Relaxed structures from a DFT study of gaseous TaCl4(O2CH); name: tetrachloro(formato)tantalum

They can include metastable forms and fragments. An ion may have rearranged or come apart. Learned potentials proposed many of the starting structures.

The cation of TaCl4(O2CH) (1 C, 4 Cl, 1 H, 2 O and 1 Ta atoms, charge +1, doublet), relaxed in ωB97X-D3(BJ):
9
pbc="F F F"
Ta 0.453 0.646 0.144
Cl -0.594 2.045 1.727
Cl 2.647 0.777 0.431
Cl 0.156 2.043 -1.556
Cl 0.053 -0.345 2.363
O -1.393 -0.378 -0.364
C -0.721 -1.34 -0.803
O 0.56 -1.222 -0.68
H -1.162 -2.227 -1.262

The anion of TaCl4(O2CH) (1 C, 4 Cl, 1 H, 2 O and 1 Ta atoms, charge -1, doublet), relaxed in ωB97X-D3(BJ):
9
pbc="F F F"
Ta 0.457 -0.355 0.635
Cl 2.415 0.563 -0.433
Cl -1.638 -1.16 1.515
Cl 1.32 -2.521 0.508
Cl 0.936 0.768 2.627
O -0.452 -0.478 -1.356
C -0.897 0.695 -1.247
O -0.661 1.34 -0.191
H -1.48 1.147 -2.058

The neutral form of TaCl3(O2CH) (1 C, 3 Cl, 1 H, 2 O and 1 Ta atoms, doublet), relaxed in ωB97X-D3(BJ):
8
pbc="F F F"
Ta -0.432 0.125 -0.802
Cl -1.258 -1.905 -1.439
Cl -2.215 1.506 -0.467
Cl 0.721 0.968 -2.594
O -0.393 -0.491 1.328
C 0.815 -0.184 1.38
O 1.347 0.277 0.307
H 1.415 -0.296 2.287

The cation of TaCl3(O2CH) (1 C, 3 Cl, 1 H, 2 O and 1 Ta atoms, charge +1, singlet), relaxed in ωB97X-D3(BJ):
8
pbc="F F F"
Ta -0.518 0.029 -0.72
Cl -1.062 -2.009 -1.363
Cl -2.31 1.262 -0.35
Cl 0.33 0.929 -2.562
O -0.261 -0.492 1.324
C 0.926 -0.058 1.308
O 1.31 0.423 0.183
H 1.584 -0.085 2.179

The anion of TaCl3(O2CH) (1 C, 3 Cl, 1 H, 2 O and 1 Ta atoms, charge -1, triplet), relaxed in ωB97X-D3(BJ):
8
pbc="F F F"
Ta -0.336 0.037 -0.918
Cl -0.869 -2.167 -1.64
Cl -1.646 1.859 -0.062
Cl 0.253 0.89 -3.071
O -0.43 -0.735 1.259
C 0.656 -0.159 1.465
O 1.239 0.451 0.511
H 1.132 -0.176 2.456
